Relaxed surfaces of ScZn2FeO5 (P63/mmc)

Miller indices refer to the conventional cell with roughly a = 3.3 Å, c = 22.4 Å. A slab's termination, or an adsorbate's site, needn't be the most stable one. Unless it was free, the lattice is the bulk crystal's, which may come from another functional.

A (10-10) slab (16 Fe, 80 O, 16 Sc and 32 Zn atoms), relaxed in r2SCAN+U:
144
Lattice="6.5331 0 0 0 22.5614 0 0 0 27.1563" pbc="T T F"
O 3.252 15.058 7.367
O 6.518 15.058 7.367
O 3.252 18.784 7.367
O 6.518 18.784 7.367
Fe 3.26 16.921 7.546
Fe 6.527 16.921 7.546
Zn 1.621 14.359 8.185
Zn 4.887 14.359 8.185
Zn 1.621 19.483 8.185
Zn 4.887 19.483 8.185
O 1.601 16.921 8.501
O 4.868 16.921 8.501
O 1.626 12.444 8.606
O 4.893 12.444 8.606
O 1.626 21.398 8.606
O 4.893 21.398 8.606
Sc 3.261 11.626 9.44
Sc 6.528 11.626 9.44
Sc 3.261 22.216 9.44
Sc 6.528 22.216 9.44
O 1.625 5.64 10.077
O 4.891 5.64 10.077
O 1.63 0.933 10.252
O 4.897 0.933 10.252
O 1.63 10.348 10.252
O 4.897 10.348 10.252
O 1.656 14.911 10.293
O 4.923 14.911 10.293
O 1.656 18.932 10.293
O 4.923 18.932 10.293
Fe 1.655 16.921 10.382
Fe 4.922 16.921 10.382
Zn 1.626 2.795 10.571
Zn 4.892 2.795 10.571
Zn 1.626 8.486 10.571
Zn 4.892 8.486 10.571
Fe 3.256 5.64 10.905
Fe 6.522 5.64 10.905
O 3.259 3.542 11.151
O 6.526 3.542 11.151
O 3.259 7.739 11.151
O 6.526 7.739 11.151
Zn 0.022 14.388 11.22
Zn 3.289 14.388 11.22
Zn 0.022 19.454 11.22
Zn 3.289 19.454 11.22
O 0 12.382 11.323
O 3.267 12.382 11.323
O 0 21.46 11.323
O 3.267 21.46 11.323
O 0.04 16.921 11.372
O 3.306 16.921 11.372
Sc 1.633 11.333 12.193
Sc 4.899 11.333 12.193
Sc 1.633 22.509 12.193
Sc 4.899 22.509 12.193
O 0.005 5.64 12.909
O 3.272 5.64 12.909
O 0 1.016 13.072
O 3.267 1.016 13.072
Zn 3.264 3 13.113
Zn 6.531 3 13.113
Zn 3.264 8.281 13.113
Zn 6.531 8.281 13.113
O 0 10.265 13.072
O 3.267 10.265 13.072
O 0.002 14.883 13.175
O 3.268 14.883 13.176
O 0.002 18.959 13.175
O 3.268 18.959 13.176
Fe 0.007 16.921 13.293
Fe 3.274 16.921 13.293
Fe 1.626 5.64 13.863
Fe 4.893 5.64 13.863
O 1.632 3.602 13.981
O 4.898 3.602 13.981
O 1.632 7.678 13.981
O 4.898 7.678 13.981
Zn 1.636 14.281 14.043
Zn 4.902 14.281 14.043
Zn 1.636 19.561 14.043
Zn 4.902 19.561 14.043
O 1.633 12.296 14.084
O 4.9 12.296 14.084
O 1.633 21.546 14.084
O 4.9 21.546 14.084
O 1.628 16.921 14.247
O 4.895 16.921 14.247
Sc 0.001 0.052 14.963
Sc 3.267 0.052 14.963
Sc 0.001 11.229 14.963
Sc 3.267 11.229 14.963
O 1.633 1.101 15.833
O 4.9 1.101 15.833
O 1.593 5.64 15.785
O 4.86 5.64 15.785
O 1.633 10.179 15.833
O 4.9 10.179 15.833
Zn 1.611 3.107 15.936
Zn 4.878 3.107 15.936
Zn 1.611 8.173 15.936
Zn 4.878 8.173 15.936
O 1.641 14.822 16.006
O 4.907 14.822 16.006
O 1.641 19.02 16.006
O 4.907 19.02 16.006
Fe 1.644 16.921 16.251
Fe 4.911 16.921 16.251
Zn 0.008 14.075 16.585
Zn 3.274 14.075 16.585
Zn 0.008 19.767 16.585
Zn 3.274 19.767 16.585
Fe 3.244 5.64 16.774
Fe 6.511 5.64 16.774
O 3.244 3.63 16.864
O 6.51 3.63 16.864
O 3.244 7.651 16.864
O 6.51 7.651 16.864
O 0.003 12.214 16.904
O 3.27 12.214 16.904
O 0.003 21.628 16.904
O 3.27 21.628 16.904
O 0.009 16.921 17.079
O 3.275 16.921 17.079
Sc 1.639 0.345 17.717
Sc 4.905 0.345 17.717
Sc 1.639 10.935 17.717
Sc 4.905 10.935 17.717
O 0.007 1.163 18.55
O 3.273 1.163 18.55
O 0.007 10.117 18.55
O 3.273 10.117 18.55
O 0.032 5.64 18.655
O 3.299 5.64 18.655
Zn 0.013 3.078 18.971
Zn 3.279 3.078 18.971
Zn 0.013 8.202 18.971
Zn 3.279 8.202 18.971
Fe 1.64 5.64 19.61
Fe 4.906 5.64 19.61
O 1.648 3.777 19.789
O 4.915 3.777 19.789
O 1.648 7.503 19.789
O 4.915 7.503 19.789

A (0001) slab (8 Fe, 40 O, 8 Sc and 16 Zn atoms, net moment 3.5 μB), relaxed in r2SCAN+U with the first 40 atoms held:
72
Lattice="5.6574 0 0 0 6.5331 0 0 0 35.4282" pbc="T T F"
O 1.886 0.001 12.073
O 4.714 1.632 12.073
O 1.886 3.268 12.073
O 4.714 4.899 12.073
Sc 0 0 13.09
Sc 2.829 1.634 13.09
Sc 0 3.266 13.09
Sc 2.829 4.9 13.09
O 3.772 0.001 14.108
O 0.943 1.632 14.108
O 3.772 3.268 14.108
O 0.943 4.899 14.108
Zn 3.771 0.007 16.069
Zn 0.942 1.627 16.069
Zn 3.771 3.273 16.069
Zn 0.942 4.893 16.069
O 4.714 1.641 16.697
O 1.885 3.259 16.697
O 4.714 4.908 16.697
O 1.885 6.525 16.697
O 3.773 0.02 18.731
O 0.945 1.613 18.731
Fe 4.704 1.635 18.731
Fe 1.875 3.265 18.731
O 3.773 3.287 18.731
O 0.945 4.88 18.731
Fe 4.704 4.902 18.731
Fe 1.875 6.531 18.731
O 4.714 1.641 20.764
O 1.885 3.259 20.764
O 4.714 4.908 20.764
O 1.885 6.525 20.764
Zn 3.771 0.007 21.392
Zn 0.942 1.627 21.392
Zn 3.771 3.273 21.392
Zn 0.942 4.893 21.392
O 3.772 0.001 23.353
O 0.943 1.632 23.353
O 3.772 3.268 23.353
O 0.943 4.899 23.353
O 1.775 0.029 7.06
O 4.756 1.705 7.102
O 1.927 3.194 7.102
O 4.604 4.871 7.06
Fe 3.684 0.101 7.396
Fe 0.856 4.799 7.396
Fe 0.953 1.603 7.537
Fe 3.782 3.297 7.537
O 3.767 0.01 9.477
O 0.942 1.631 9.473
O 3.771 3.269 9.473
O 0.938 4.89 9.477
Zn 4.692 1.607 10.138
Zn 1.863 3.293 10.138
Zn 4.728 4.943 10.116
Zn 1.9 6.49 10.116
Sc 0 0 24.397
Sc 2.829 1.633 24.397
Sc 0 3.266 24.397
Sc 2.829 4.9 24.397
O 1.886 0 25.38
O 4.714 1.633 25.379
O 1.886 3.267 25.379
O 4.715 4.9 25.38
Zn 1.893 0 27.408
Zn 4.721 1.633 27.407
Zn 1.893 3.267 27.407
Zn 4.722 4.9 27.408
O 3.78 0 27.772
O 0.951 1.633 27.772
O 3.78 3.267 27.772
O 0.952 4.9 27.772

A (11-20) slab (16 Fe, 80 O, 16 Sc and 32 Zn atoms), relaxed in r2SCAN+U:
144
Lattice="5.6574 0 0 0 22.5614 0 0 0 26.3734" pbc="T T F"
O 4.582 5.64 7.328
O 1.075 16.921 7.328
O 0.973 3.72 7.396
Fe 0.775 5.64 7.433
O 0.973 7.561 7.396
O 4.684 15 7.396
Fe 4.883 16.921 7.433
O 4.684 18.842 7.396
O 4.541 1.064 7.62
O 4.541 10.217 7.62
O 1.116 12.344 7.62
O 1.116 21.498 7.62
Zn 4.946 2.913 7.696
Zn 4.946 8.368 7.696
Zn 0.711 14.194 7.696
Zn 0.711 19.648 7.696
Sc 2.829 0 7.78
Sc 2.829 11.281 7.78
Zn 1.901 3.08 9.035
Fe 3.743 5.64 8.989
Zn 1.901 8.201 9.035
Zn 3.757 14.36 9.035
Fe 1.914 16.921 8.989
Zn 3.757 19.482 9.035
Sc 0 0 9.054
O 1.868 1.067 9.146
O 3.784 3.599 9.099
O 1.827 5.64 9.087
O 3.784 7.681 9.099
O 1.868 10.213 9.146
Sc 0 11.281 9.054
O 3.79 12.348 9.146
O 1.873 14.88 9.099
O 3.831 16.921 9.087
O 1.873 18.962 9.099
O 3.79 21.494 9.146
O 0.934 3.595 10.714
Fe 0.917 5.64 10.717
O 4.668 5.64 10.673
O 0.934 7.685 10.714
O 4.724 14.876 10.714
O 0.989 16.921 10.673
Fe 4.74 16.921 10.717
O 4.724 18.966 10.714
Sc 2.829 0 10.844
O 4.704 1.01 10.751
Zn 4.702 2.983 10.755
Zn 4.702 8.297 10.755
O 4.704 10.271 10.751
Sc 2.829 11.281 10.844
O 0.953 12.291 10.751
Zn 0.956 14.264 10.755
Zn 0.956 19.578 10.755
O 0.953 21.551 10.751
Sc 0 0 12.338
Fe 3.761 5.64 12.346
Sc 0 11.281 12.338
Fe 1.896 16.921 12.346
O 1.886 1.026 12.387
Zn 1.865 3.001 12.356
O 3.756 3.604 12.373
O 1.852 5.64 12.385
O 3.756 7.676 12.373
Zn 1.865 8.28 12.356
O 1.886 10.255 12.387
O 3.771 12.306 12.387
Zn 3.792 14.282 12.356
O 1.901 14.885 12.373
O 3.806 16.921 12.385
O 1.901 18.957 12.373
Zn 3.792 19.561 12.356
O 3.771 21.536 12.387
Sc 2.829 0 14.035
O 4.715 1.026 13.987
Zn 4.694 3.001 14.017
O 0.927 3.604 14
Fe 0.933 5.64 14.028
O 4.68 5.64 13.988
O 0.927 7.676 14
Zn 4.694 8.28 14.017
O 4.715 10.255 13.987
Sc 2.829 11.281 14.035
O 0.943 12.306 13.987
Zn 0.963 14.282 14.017
O 4.73 14.885 14
O 0.977 16.921 13.988
Fe 4.725 16.921 14.028
O 4.73 18.957 14
Zn 0.963 19.561 14.017
O 0.943 21.536 13.987
Sc 0 0 15.529
Sc 0 11.281 15.529
O 1.875 1.01 15.622
Zn 1.873 2.983 15.618
Zn 1.873 8.297 15.618
O 1.875 10.271 15.622
O 3.782 12.291 15.622
Zn 3.784 14.264 15.618
Zn 3.784 19.578 15.618
O 3.782 21.551 15.622
O 3.762 3.595 15.66
O 1.839 5.64 15.7
Fe 3.746 5.64 15.657
O 3.762 7.685 15.66
O 1.895 14.876 15.66
Fe 1.911 16.921 15.657
O 3.818 16.921 15.7
O 1.895 18.966 15.66
O 4.696 1.067 17.228
O 4.696 10.213 17.228
O 0.961 12.348 17.228
O 0.961 21.494 17.228
Sc 2.829 0 17.319
Zn 4.729 3.08 17.338
O 0.956 3.599 17.274
O 4.655 5.64 17.286
O 0.956 7.681 17.274
Zn 4.729 8.201 17.338
Sc 2.829 11.281 17.319
Zn 0.928 14.36 17.338
O 4.702 14.88 17.274
O 1.002 16.921 17.286
O 4.702 18.962 17.274
Zn 0.928 19.482 17.338
Fe 0.915 5.64 17.384
Fe 4.743 16.921 17.384
Sc 0 0 18.594
Sc 0 11.281 18.594
Zn 2.117 2.913 18.678
Zn 2.117 8.368 18.678
Zn 3.54 14.194 18.678
Zn 3.54 19.648 18.678
O 1.713 1.064 18.753
O 1.713 10.217 18.753
O 3.945 12.344 18.753
O 3.945 21.498 18.753
Fe 3.603 5.64 18.941
Fe 2.054 16.921 18.941
O 3.802 3.72 18.977
O 1.754 5.64 19.045
O 3.802 7.561 18.977
O 1.855 15 18.977
O 3.904 16.921 19.045
O 1.855 18.842 18.977

A (10-12) slab (16 Fe, 80 O, 16 Sc and 32 Zn atoms), relaxed in r2SCAN+U:
144
Lattice="6.5331 0 0 0 23.2599 0 0 0 26.2945" pbc="T T F"
O 0.009 1.219 7.739
O 3.276 1.219 7.739
Zn 0.005 3.02 8.068
Zn 3.272 3.02 8.068
O 1.648 15.821 8.118
O 4.915 15.821 8.118
O 0.007 6.241 8.399
O 3.273 6.241 8.399
O 0.006 12.96 8.638
O 3.273 12.96 8.638
Zn 0.013 14.915 8.719
Zn 3.28 14.915 8.719
Fe 1.641 17.586 8.722
Fe 4.908 17.586 8.722
O 1.639 3.784 8.775
O 4.906 3.784 8.775
O 1.65 19.449 8.99
O 4.917 19.449 8.99
Fe 1.642 5.84 9.137
Fe 4.909 5.84 9.137
Sc 1.638 11.929 9.217
Sc 4.905 11.929 9.217
Sc 0.002 0.194 9.277
Sc 3.269 0.194 9.277
Zn 0.006 8.578 9.503
Zn 3.272 8.578 9.503
O 0.003 10.491 9.678
O 3.269 10.491 9.678
O 0.033 17.388 9.664
O 3.3 17.388 9.664
O 1.639 7.78 10.01
O 4.905 7.78 10.01
Zn 0.015 19.827 10.025
Zn 3.281 19.827 10.025
O 1.636 0.784 10.303
O 4.902 0.784 10.303
Zn 1.634 2.825 10.579
Zn 4.9 2.825 10.579
O 0.005 21.758 10.578
O 3.271 21.758 10.578
O 3.248 14.97 10.876
O 6.514 14.97 10.876
O 1.626 5.254 11.082
O 4.893 5.254 11.082
O 1.633 12.217 11.225
O 4.9 12.217 11.225
Fe 3.249 16.896 11.482
Fe 6.516 16.896 11.482
O 0 3.039 11.612
O 3.267 3.039 11.612
Zn 1.615 14.188 11.609
Zn 4.882 14.188 11.609
Sc 0 10.963 11.805
Sc 3.267 10.963 11.805
Sc 1.636 22.443 11.799
Sc 4.902 22.443 11.799
O 3.249 18.904 11.895
O 6.515 18.904 11.895
Fe 0.005 5.062 12.023
Fe 3.271 5.062 12.023
Zn 1.634 7.809 11.995
Zn 4.901 7.809 11.995
O 1.633 9.739 12.427
O 4.9 9.739 12.427
O 1.599 16.668 12.423
O 4.865 16.668 12.423
O 0.001 6.977 12.675
O 3.267 6.977 12.675
O 0.003 0.045 12.874
O 3.269 0.045 12.874
Zn 1.617 19.207 12.958
Zn 4.883 19.207 12.958
Zn 0.016 1.989 13.337
Zn 3.283 1.989 13.337
O 1.631 21.151 13.42
O 4.897 21.151 13.42
O 1.633 14.219 13.62
O 4.899 14.219 13.62
O 0.035 4.527 13.872
O 3.301 4.527 13.872
O 0 11.457 13.868
O 3.267 11.457 13.868
Zn 3.265 13.387 14.3
Zn 6.532 13.387 14.3
Fe 1.628 16.134 14.271
Fe 4.895 16.134 14.271
O 1.651 2.292 14.4
O 4.917 2.292 14.4
Sc 1.633 10.232 14.489
Sc 4.899 10.232 14.489
Sc 3.264 22.012 14.495
Sc 6.531 22.012 14.495
Zn 0.018 7.008 14.686
Zn 3.285 7.008 14.686
O 1.633 18.157 14.682
O 4.9 18.157 14.682
Fe 1.651 4.3 14.812
Fe 4.917 4.3 14.812
O 0 8.979 15.069
O 3.267 8.979 15.069
O 0.007 15.942 15.212
O 3.273 15.942 15.213
O 1.652 6.226 15.419
O 4.919 6.226 15.419
Zn 0 18.371 15.716
Zn 3.266 18.371 15.716
O 1.628 22.698 15.716
O 4.895 22.698 15.716
O 3.264 20.412 15.992
O 6.531 20.412 15.992
Zn 1.618 1.369 16.269
Zn 4.885 1.369 16.269
O 3.261 13.416 16.284
O 6.528 13.416 16.284
O 1.6 3.807 16.63
O 4.867 3.807 16.63
O 1.63 10.705 16.616
O 4.897 10.705 16.616
Zn 1.628 12.617 16.791
Zn 4.894 12.617 16.791
Sc 1.631 21.001 17.017
Sc 4.898 21.001 17.017
Sc 3.261 9.267 17.077
Sc 6.528 9.267 17.077
Fe 3.258 15.356 17.157
Fe 6.524 15.356 17.157
O 3.25 1.747 17.304
O 6.516 1.747 17.304
O 3.261 17.412 17.519
O 6.527 17.412 17.519
Fe 3.259 3.61 17.572
Fe 6.525 3.61 17.572
Zn 1.62 6.281 17.576
Zn 4.887 6.281 17.576
O 1.627 8.236 17.657
O 4.894 8.236 17.657
O 1.627 14.955 17.895
O 4.893 14.955 17.895
O 3.252 5.374 18.177
O 6.518 5.374 18.177
Zn 1.628 18.176 18.226
Zn 4.895 18.176 18.226
O 1.624 19.977 18.555
O 4.891 19.977 18.555
